Relaxed structures from a DFT study of the aqueous equilibrium [Ga(C6H5O7)(H2O)3] ⇌ [Ga(C6H5O7)(OH)(H2O)2]⁻ + H⁺; ligand, in any protonation state: citrate

They can include metastable forms and fragments. Learned potentials proposed many of the starting structures.

A dissolved species (6 C, 1 Ga, 9 H and 9 O atoms, singlet), relaxed in B3LYP-D4 in a continuum of water:
25
pbc="F F F"
Ga -1.66 0.057 -1.163
O 0.066 -0.962 -0.548
C 0.716 -0.026 0.34
C 1.439 1.009 -0.536
C 0.698 1.658 -1.705
O -0.501 1.267 -2.044
O 1.28 2.538 -2.337
C 1.73 -0.753 1.228
C 1.124 -1.904 1.999
O 1.704 -2.271 3.132
O 0.153 -2.528 1.594
C -0.393 0.655 1.197
O -1.575 0.664 0.655
O -0.133 1.154 2.284
H 2.318 0.518 -0.983
H 1.823 1.817 0.103
H 2.519 -1.185 0.589
H 2.213 -0.037 1.905
O -2.347 -1.454 -1.896
O -3.304 1.228 -1.428
H -3.255 -1.337 -2.212
H -3.186 2.174 -1.232
H -0.152 -1.764 -0.008
H -3.731 1.18 -2.302
H 2.455 -1.697 3.37

A dissolved species (6 C, 1 Ga, 11 H and 10 O atoms, singlet), relaxed in B3LYP-D4 in a continuum of water:
28
pbc="F F F"
Ga 0.768 2.065 0.089
O 0.099 0.255 -0.713
C -0.296 -0.718 0.269
C 0.843 -1.735 0.495
C 1.385 -2.324 -0.783
O 1.424 -1.714 -1.845
O 1.858 -3.551 -0.644
C -1.579 -1.411 -0.189
C -2.734 -0.463 -0.393
O -3.707 -1.004 -1.129
O -2.803 0.659 0.072
C -0.495 0.046 1.601
O -0.024 1.249 1.646
O -1.022 -0.523 2.552
H 0.51 -2.532 1.171
H 1.698 -1.228 0.975
H -1.891 -2.15 0.566
H -1.4 -1.969 -1.12
O -0.265 3.135 -0.986
O 2.53 1.645 -0.239
O 1.113 3.706 1.342
H 0.63 -0.207 -1.409
H 2.25 -3.859 -1.485
H -4.453 -0.377 -1.199
H -0.734 2.606 -1.647
H 3.119 2.371 0.015
H 1.706 3.536 2.093
H 1.471 4.493 0.895

A dissolved species (6 C, 1 Ga, 13 H and 11 O atoms, singlet), relaxed in B3LYP-D4 in a continuum of water:
31
pbc="F F F"
Ga 2.016 0.784 -0.923
O -1.252 -1.619 2.556
C -1.189 -0.754 1.44
C -1.798 -1.485 0.176
C -1.009 -1.286 -1.096
O -1.319 -0.501 -1.985
O 0.094 -2.015 -1.122
C -2.028 0.478 1.86
C -2.532 1.465 0.822
O -1.667 1.985 -0.033
O -3.698 1.829 0.802
C 0.299 -0.397 1.197
O 0.514 0.542 0.327
O 1.177 -1.021 1.792
H -2.835 -1.162 0.024
H -1.792 -2.557 0.411
H -1.455 1.059 2.603
H -2.916 0.081 2.366
O 2.902 2.38 -0.98
O 2.113 -0.709 -2.042
O 3.264 -0.096 0.472
O 0.519 1.634 -2.134
H -0.392 -2.073 2.627
H 0.831 -1.591 -1.692
H -0.775 1.551 0.047
H 3.701 2.355 -0.434
H 2.026 -0.449 -2.972
H 2.677 -0.574 1.118
H 3.86 -0.761 0.086
H -0.176 0.964 -2.319
H 0.843 1.94 -2.997

A dissolved species (6 C, 1 Ga, 9 H and 9 O atoms, singlet), relaxed in B3LYP-D4 in a continuum of water:
25
pbc="F F F"
Ga -0.704 -1.952 0.624
O 0.312 -0.685 -0.67
C -0.196 0.635 -0.387
C 0.376 1.158 0.948
C 0.423 0.235 2.167
O 0.068 -1.018 2.083
O 0.833 0.706 3.227
C 0.143 1.574 -1.547
C 1.612 1.586 -1.894
O 1.972 2.664 -2.578
O 2.395 0.689 -1.615
C -1.728 0.441 -0.27
O -2.102 -0.755 0.077
O -2.497 1.372 -0.464
H -0.176 2.063 1.241
H 1.418 1.475 0.788
H -0.192 2.595 -1.322
H -0.389 1.251 -2.457
O -0.092 -3.523 -0.047
O -2.049 -2.931 1.788
H 1.283 -0.629 -0.821
H 2.914 2.602 -2.83
H 0.576 -3.378 -0.734
H -2.458 -2.413 2.503
H -1.74 -3.761 2.19

A dissolved species (6 C, 1 Ga, 11 H and 10 O atoms, singlet), relaxed in B3LYP-D4 in a continuum of water:
28
pbc="F F F"
Ga 0.693 -0.839 0.967
O 0.257 -0.099 -0.727
C -1.025 0.491 -0.593
C -0.903 1.863 0.109
C -0.164 1.918 1.447
O 0.504 0.891 1.873
O -0.207 2.972 2.094
C -1.656 0.643 -1.989
C -0.755 1.289 -3.027
O -1.191 1.969 -3.946
O 0.541 1.037 -2.93
C -1.91 -0.439 0.287
O -1.244 -1.222 1.074
O -3.14 -0.387 0.243
H -1.899 2.306 0.26
H -0.356 2.548 -0.561
H -2.594 1.209 -1.942
H -1.892 -0.36 -2.382
O 0.933 -1.743 2.767
O 2.697 -0.483 0.882
O 1.097 -2.67 0.118
H 0.691 0.507 -2.069
H 0.313 -2.47 2.951
H 1.823 -2.08 2.973
H 3.014 0.211 1.486
H 3.298 -1.241 0.987
H 1.828 -3.193 0.489
H 1.249 -2.627 -0.842

A dissolved species (6 C, 1 Ga, 11 H and 10 O atoms, singlet), relaxed in B3LYP-D4 in a continuum of water:
28
pbc="F F F"
Ga -1.541 0.258 -0.379
O -0.191 -0.155 0.908
C 1.02 -0.491 0.268
C 1.819 0.792 -0.054
C 1.045 1.83 -0.819
O -0.159 1.782 -1.08
O 1.78 2.853 -1.201
C 1.84 -1.425 1.178
C 1.972 -0.959 2.619
O 0.94 -0.304 3.128
O 2.953 -1.212 3.304
C 0.697 -1.215 -1.071
O -0.495 -1.002 -1.516
O 1.544 -1.899 -1.649
H 2.136 1.276 0.886
H 2.739 0.567 -0.614
H 2.845 -1.596 0.774
H 1.33 -2.402 1.226
O -2.542 1.475 0.596
O -2.795 -1.351 0.047
O -2.542 0.644 -2.158
H 0.265 -0.153 2.374
H 1.232 3.512 -1.673
H -3.431 1.6 0.235
H -3.737 -1.13 0.14
H -2.749 -2.089 -0.585
H -3.485 0.865 -2.068
H -2.49 -0.07 -2.816

A dissolved species (6 C, 1 Ga, 11 H and 10 O atoms, singlet), relaxed in B3LYP-D4 in a continuum of water:
28
pbc="F F F"
Ga -1.348 0.132 -0.294
O 0.212 0.462 0.751
C 1.193 -0.456 0.288
C 2.586 0.05 0.702
C 2.877 1.484 0.3
O 1.845 2.315 0.326
O 3.995 1.881 0.006
C 0.938 -1.847 0.901
C -0.456 -2.456 0.736
O -0.619 -3.637 1.067
O -1.44 -1.736 0.29
C 1.087 -0.568 -1.267
O 2.043 -0.94 -1.95
O -0.076 -0.271 -1.75
H 2.642 0.02 1.803
H 3.378 -0.599 0.31
H 1.104 -1.768 1.988
H 1.669 -2.576 0.522
O -2.889 -0.222 -1.573
O -2.702 0.592 1.149
O -1.483 2.131 -0.794
H 1.011 1.761 0.547
H -3.692 0.314 -1.45
H -2.663 -0.169 -2.518
H -3.283 1.357 0.999
H -3.273 -0.142 1.436
H -2.04 2.348 -1.562
H -0.617 2.542 -0.964

A dissolved species (6 C, 1 Ga, 13 H and 11 O atoms, singlet), relaxed in B3LYP-D4 in a continuum of water:
31
pbc="F F F"
Ga -1.073 0.511 0.952
O -0.019 -0.571 -0.176
C 1.204 -0.153 -0.746
C 1.126 1.315 -1.22
C 0.906 2.348 -0.125
O -0.023 2.121 0.758
O 1.573 3.387 -0.099
C 1.453 -1.052 -1.98
C 1.382 -2.543 -1.7
O 2.056 -3.366 -2.304
O 0.508 -2.926 -0.781
C 2.405 -0.303 0.254
O 2.158 -0.536 1.479
O 3.553 -0.172 -0.219
H 0.273 1.391 -1.915
H 2.035 1.579 -1.772
H 0.657 -0.84 -2.714
H 2.414 -0.828 -2.454
O -0.037 0.001 2.59
O -2.325 1.028 -0.614
O -2.329 1.599 2.132
O -2.34 -1.068 1.347
H 0.092 -2.076 -0.385
H 0.871 -0.292 2.18
H -0.386 -0.747 3.1
H -2.217 0.45 -1.39
H -3.28 1.063 -0.428
H -3.224 1.245 2.274
H -2.438 2.53 1.869
H -1.887 -1.929 1.357
H -3.087 -1.166 0.731

A dissolved species (6 C, 1 Ga, 13 H and 11 O atoms, singlet), relaxed in B3LYP-D4 in a continuum of water:
31
pbc="F F F"
Ga -0.326 -0.973 1.063
O -0.653 0.459 -0.158
C 0.366 1.307 -0.629
C 1.65 0.519 -0.998
C 2.348 -0.205 0.146
O 1.621 -0.852 1.004
O 3.582 -0.188 0.225
C -0.169 2.042 -1.888
C -0.806 1.143 -2.932
O -0.721 1.361 -4.133
O -1.519 0.129 -2.471
C 0.741 2.411 0.401
O 0.318 2.314 1.635
O 1.426 3.364 0.045
H 2.374 1.189 -1.477
H 1.364 -0.249 -1.737
H 0.62 2.632 -2.365
H -0.965 2.738 -1.572
O -0.058 -2.676 2.212
O -0.237 -2.366 -0.493
O -0.609 0.181 2.558
O -2.351 -1.412 1.055
H -1.36 0.105 -1.456
H -0.646 -2.736 2.986
H 0.848 -2.764 2.555
H -0.654 -2.088 -1.326
H -0.586 -3.252 -0.298
H -0.118 1.409 1.969
H -0.071 -0.052 3.329
H -2.796 -1.165 1.884
H -2.613 -2.329 0.866

A dissolved species (6 C, 1 Ga, 11 H and 10 O atoms, singlet), relaxed in B3LYP-D4 in a continuum of water:
28
pbc="F F F"
Ga 0.632 0.264 1.699
O 0.195 -0.737 0.161
C 0.205 0 -1.048
C 1.103 -0.709 -2.1
C 2.461 -1.173 -1.617
O 2.48 -1.778 -0.434
O 3.482 -1.072 -2.278
C -1.21 0.059 -1.651
C -2.257 0.783 -0.849
O -3.487 0.373 -1.139
O -2.049 1.686 -0.05
C 0.758 1.436 -0.797
O 1.097 1.692 0.421
O 0.866 2.233 -1.731
H 0.579 -1.624 -2.423
H 1.236 -0.071 -2.98
H -1.175 0.569 -2.629
H -1.557 -0.965 -1.844
O -0.887 1.38 2.327
O -0.115 -1.367 2.772
O 2.129 0.408 2.733
H 1.579 -1.642 -0.013
H -4.141 0.905 -0.644
H -1.428 1.616 1.529
H -1.49 0.957 2.964
H -0.209 -1.249 3.733
H -0.969 -1.711 2.456
H 2.17 -0.263 3.43

A dissolved species with 12 outer waters (6 C, 1 Ga, 35 H and 22 O atoms, singlet), relaxed in B3LYP-D4 in a continuum of water:
64
pbc="F F F"
Ga -0.517 0.146 0.036
O 1.172 0.213 0.962
C 1.894 -0.964 0.644
C 3.388 -0.718 0.914
C 3.953 0.529 0.263
O 3.106 1.502 -0.009
O 5.151 0.667 0.034
C 1.389 -2.134 1.507
C -0.114 -2.386 1.515
O -0.547 -3.321 2.211
O -0.908 -1.647 0.813
C 1.66 -1.292 -0.867
O 2.424 -2.031 -1.488
O 0.607 -0.738 -1.372
H 3.521 -0.578 2
H 3.999 -1.579 0.618
H 1.68 -1.942 2.552
H 1.879 -3.076 1.212
O -2.125 -0.019 -1.093
O -1.488 0.958 1.585
O -0.149 1.979 -0.789
H 2.183 1.212 0.317
H -3.037 -0.132 -0.694
H -2.171 0.62 -1.848
H -1.504 1.937 1.649
H -2.325 0.545 1.946
H -0.309 2.723 -0.15
H -0.637 2.151 -1.625
O -0.504 -0.794 -3.864
H -1.218 -1.458 -3.699
H 0.018 -0.813 -3.026
O 5.762 3.319 0.725
H 5.616 2.426 0.34
H 5.461 3.936 0.04
O -3.626 -0.31 2.502
H -3.457 -1.281 2.669
H -4.101 0.027 3.276
O 1.381 2.269 2.821
H 1.363 1.45 2.278
H 2.312 2.589 2.782
O -1.566 1.604 -3.13
H -2.151 2.052 -3.758
H -1.19 0.81 -3.593
O -3.031 -2.962 -0.549
H -2.275 -2.576 -0.057
H -3.726 -2.284 -0.444
O 4.01 3.159 2.871
H 4.615 3.272 2.099
H 4.168 3.93 3.435
O -4.482 -0.535 -0.049
H -4.359 -0.371 0.919
H -5.258 -0.024 -0.324
O -0.53 3.49 1.376
H -0.685 4.43 1.549
H 0.233 3.202 1.95
O -3.214 -2.963 2.729
H -3.665 -3.281 1.93
H -2.255 -3.127 2.539
O -2.402 -2.72 -3.257
H -2.615 -2.793 -2.294
H -3.258 -2.587 -3.69
O 1.101 -1.517 -5.984
H 0.514 -1.249 -5.235
H 0.838 -0.943 -6.719

A dissolved species (6 C, 1 Ga, 8 H and 9 O atoms, charge -1, singlet), relaxed in B3LYP-D4 in a continuum of water:
24
pbc="F F F"
Ga -0.68 0.326 -1.653
O 0.842 0.429 -0.467
C 0.422 -0.209 0.727
C 0.469 -1.74 0.551
C -0.192 -2.353 -0.686
O -0.643 -1.6 -1.648
O -0.26 -3.584 -0.758
C 1.35 0.209 1.882
C 1.526 1.709 2.031
O 1.735 2.251 3.107
O 1.485 2.414 0.911
C -1.048 0.23 1.025
O -1.707 0.636 -0.016
O -1.527 0.163 2.156
H 1.529 -2.037 0.492
H 0.051 -2.244 1.435
H 2.353 -0.2 1.674
H 1.013 -0.208 2.837
O -2.505 0.155 -2.653
O -0.149 1.386 -3.05
H 1.26 1.764 0.144
H -3.233 -0.207 -2.12
H -2.838 0.985 -3.034
H 0.744 1.726 -2.889

A dissolved species (6 C, 1 Ga, 8 H and 9 O atoms, charge -1, singlet), relaxed in B3LYP-D4 in a continuum of water:
24
pbc="F F F"
Ga -0.304 -1.335 1.766
O -0.418 -0.678 -0.014
C 0.233 0.586 -0.158
C 1.672 0.369 -0.687
C 1.785 -0.526 -1.909
O 2.637 -0.362 -2.767
O 0.94 -1.546 -1.983
C -0.568 1.474 -1.13
C -2.047 1.616 -0.83
O -2.665 2.654 -1
O -2.673 0.52 -0.415
C 0.368 1.259 1.237
O 0.188 0.469 2.252
O 0.664 2.446 1.336
H 2.151 1.33 -0.911
H 2.268 -0.126 0.099
H -0.509 1.029 -2.138
H -0.121 2.473 -1.184
O -1.955 -1.742 2.425
O 1.107 -2.473 1.985
H 0.287 -1.47 -1.217
H -1.988 -0.196 -0.269
H -1.959 -2.584 2.905
H 0.906 -3.189 2.605

A dissolved species (6 C, 1 Ga, 6 H and 8 O atoms, charge -1, singlet), relaxed in B3LYP-D4 in a continuum of water:
21
pbc="F F F"
Ga 1.664 -0.307 -1.374
O 0.644 0.867 -0.337
C -0.275 -0.012 0.318
C 0.438 -0.754 1.47
C 1.736 -1.513 1.179
O 2.369 -1.35 0.043
O 2.192 -2.251 2.052
C -1.442 0.816 0.874
C -2.139 1.697 -0.146
O -3.328 1.967 -0.089
O -1.376 2.21 -1.104
C -0.787 -1.064 -0.723
O 0.042 -1.298 -1.703
O -1.867 -1.628 -0.593
H -0.254 -1.459 1.952
H 0.704 -0.001 2.231
H -2.188 0.172 1.354
H -1.038 1.492 1.646
O 2.869 0.048 -2.655
H -0.438 1.846 -0.992
H 2.475 0.523 -3.402

A dissolved species (6 C, 1 Ga, 8 H and 9 O atoms, charge -1, singlet), relaxed in B3LYP-D4 in a continuum of water:
24
pbc="F F F"
Ga 0.649 0.65 -2.137
O 0.737 -0.27 -0.502
C -0.499 -0.296 0.193
C -0.986 -1.764 0.309
C 0.061 -2.751 0.797
O -0.221 -3.728 1.475
O 1.306 -2.536 0.401
C -0.313 0.322 1.586
C 0.198 1.738 1.536
O 0.006 2.513 0.615
O 0.872 2.083 2.635
C -1.589 0.471 -0.609
O -1.239 0.879 -1.79
O -2.716 0.622 -0.139
H -1.867 -1.836 0.957
H -1.277 -2.115 -0.696
H 0.376 -0.291 2.183
H -1.274 0.342 2.125
O 0.931 -0.419 -3.591
O 1.549 2.244 -2.192
H 1.323 -1.641 -0.088
H 1.138 3.021 2.576
H 1.481 0.017 -4.259
H 1.355 2.746 -1.385

A dissolved species (6 C, 1 Ga, 10 H and 10 O atoms, charge -1, singlet), relaxed in B3LYP-D4 in a continuum of water:
27
pbc="F F F"
Ga -0.303 1.107 0.987
O 0.437 -0.613 0.513
C 0.051 -0.898 -0.821
C 0.979 -0.16 -1.803
C 1.104 1.354 -1.639
O 0.64 1.934 -0.583
O 1.684 1.992 -2.533
C 0.144 -2.417 -1.052
C -0.589 -3.249 -0.015
O -0.616 -2.752 1.211
O -1.098 -4.333 -0.268
C -1.41 -0.395 -1.048
O -1.789 0.542 -0.251
O -2.108 -0.863 -1.956
H 1.996 -0.567 -1.676
H 0.684 -0.365 -2.843
H 1.207 -2.706 -0.984
H -0.212 -2.695 -2.05
O -1.115 0.772 2.645
O 1.444 1.733 2.002
O -1.113 3.03 1.103
H -0.166 -1.818 1.171
H -1.217 -0.182 2.77
H 1.284 2.06 2.903
H 1.944 2.43 1.543
H -1.285 3.345 2.006
H -0.577 3.715 0.67

A dissolved species (6 C, 1 Ga, 10 H and 10 O atoms, charge -1, singlet), relaxed in B3LYP-D4 in a continuum of water:
27
pbc="F F F"
Ga -1.339 1.413 -0.432
O 0.018 0.054 -0.439
C 0.476 -0.325 0.856
C -0.299 -1.579 1.331
C -0.363 -2.718 0.329
O -0.396 -3.891 0.667
O -0.438 -2.381 -0.951
C 1.99 -0.615 0.805
C 2.844 0.465 0.17
O 3.972 0.733 0.553
O 2.324 1.086 -0.881
C 0.152 0.813 1.864
O -0.7 1.68 1.446
O 0.67 0.819 2.984
H -1.349 -1.293 1.522
H 0.117 -1.96 2.271
H 2.154 -1.52 0.195
H 2.372 -0.822 1.811
O -1.63 0.703 -2.476
O -0.88 3.116 -0.984
O -3.072 0.962 0.019
H -0.338 -1.374 -1.015
H 1.374 0.77 -0.988
H -2.163 1.294 -3.034
H -0.79 0.59 -2.954
H -1.109 3.26 -1.913
H -3.596 0.72 -0.758

A dissolved species (6 C, 1 Ga, 8 H and 9 O atoms, charge -1, singlet), relaxed in B3LYP-D4 in a continuum of water:
24
pbc="F F F"
Ga 0.416 -1.303 1.081
O -0.868 -0.588 -0.17
C -0.324 0.65 -0.589
C -0.563 1.723 0.493
C -0.215 1.386 1.944
O 0.144 0.18 2.284
O -0.309 2.282 2.788
C -0.994 1.08 -1.906
C -0.973 0.019 -2.991
O -0.929 0.287 -4.184
O -1.049 -1.236 -2.577
C 1.212 0.461 -0.801
O 1.727 -0.53 -0.139
O 1.865 1.214 -1.522
H -1.64 1.957 0.499
H -0.042 2.657 0.234
H -2.058 1.283 -1.694
H -0.552 2.003 -2.299
O -0.287 -2.987 1.2
O 2.06 -1.746 2.336
H 2.267 -2.684 2.489
H 0.158 -3.546 1.853
H 1.987 -1.34 3.217
H -1.032 -1.223 -1.547

A dissolved species (6 C, 1 Ga, 12 H and 11 O atoms, charge -1, singlet), relaxed in B3LYP-D4 in a continuum of water:
30
pbc="F F F"
Ga 0.133 0.741 1.319
O -0.682 -0.227 -0.11
C 0.035 -0.884 -1.132
C 1.368 -1.466 -0.607
C 2.385 -0.437 -0.132
O 1.984 0.482 0.688
O 3.564 -0.504 -0.509
C -0.847 -2.057 -1.626
C -2.265 -1.66 -1.993
O -2.803 -0.688 -1.276
O -2.905 -2.221 -2.875
C 0.348 0.073 -2.336
O 0.779 -0.454 -3.385
O 0.163 1.32 -2.184
H 1.127 -2.113 0.253
H 1.832 -2.09 -1.38
H -0.936 -2.781 -0.798
H -0.392 -2.574 -2.476
O 0.044 -0.586 2.649
O 0.979 2.165 2.664
O -1.761 1.439 1.928
O -0.005 2.401 0.111
H 0.563 -0.339 3.427
H 0.537 2.191 3.529
H -1.905 2.394 1.817
H 0.743 3.012 0.198
H 0.042 1.998 -0.834
H 1.914 1.978 2.854
H -2.061 -0.342 -0.637
H -1.98 1.232 2.851

A dissolved species with 12 outer waters (6 C, 1 Ga, 34 H and 22 O atoms, charge -1, singlet), relaxed in B3LYP-D4 in a continuum of water:
63
pbc="F F F"
Ga -0.602 0.926 0.933
O 0.448 -0.674 0.462
C -0.081 -1.242 -0.728
C 0.475 -0.507 -1.961
C 0.399 1.011 -1.919
O -0.046 1.622 -0.898
O 0.822 1.645 -2.922
C 0.318 -2.728 -0.784
C -0.03 -3.493 0.473
O 0.091 -2.829 1.605
O -0.378 -4.672 0.471
C -1.631 -1.072 -0.717
O -2.07 -0.128 0.027
O -2.357 -1.795 -1.417
H 1.54 -0.762 -2.077
H -0.027 -0.851 -2.878
H 1.416 -2.777 -0.88
H -0.113 -3.235 -1.652
O -1.161 0.501 2.709
O 1.018 1.863 1.689
O -1.73 2.609 0.885
H 0.311 -1.836 1.349
H -1.594 -0.374 2.782
H 1.05 1.904 2.676
H 1.391 2.699 1.298
H -2.08 2.847 1.779
H -1.282 3.419 0.488
O -1.033 -5.803 2.958
H -0.477 -5.352 3.61
H -0.784 -5.391 2.101
O 2.039 0.345 -5.01
H 2.346 1.055 -5.593
H 1.592 0.811 -4.263
O -1.201 -5.852 -1.995
H -1.48 -5.077 -2.531
H -0.893 -5.462 -1.152
O 3.277 2.345 -1.327
H 2.617 2.263 -2.038
H 3.217 1.486 -0.838
O -2.343 -2.092 2.925
H -2.42 -2.399 3.841
H -1.555 -2.549 2.574
O 3.097 -0.029 0.104
H 2.148 -0.258 0.275
H 3.471 0.141 0.981
O 2.085 3.966 0.466
H 2.583 3.447 -0.225
H 2.744 4.49 0.945
O -0.312 4.167 -2.909
H 0.286 4.785 -3.356
H 0.153 3.294 -2.935
O 0.722 1.396 4.335
H 0.337 2.096 4.883
H -0.054 0.963 3.876
O -0.514 4.701 -0.195
H -0.499 4.55 -1.172
H 0.421 4.553 0.07
O -1.959 -3.569 -3.459
H -2.075 -2.907 -2.734
H -2.832 -3.646 -3.871
O -2.61 2.601 3.453
H -2.104 1.748 3.326
H -2.087 3.114 4.087
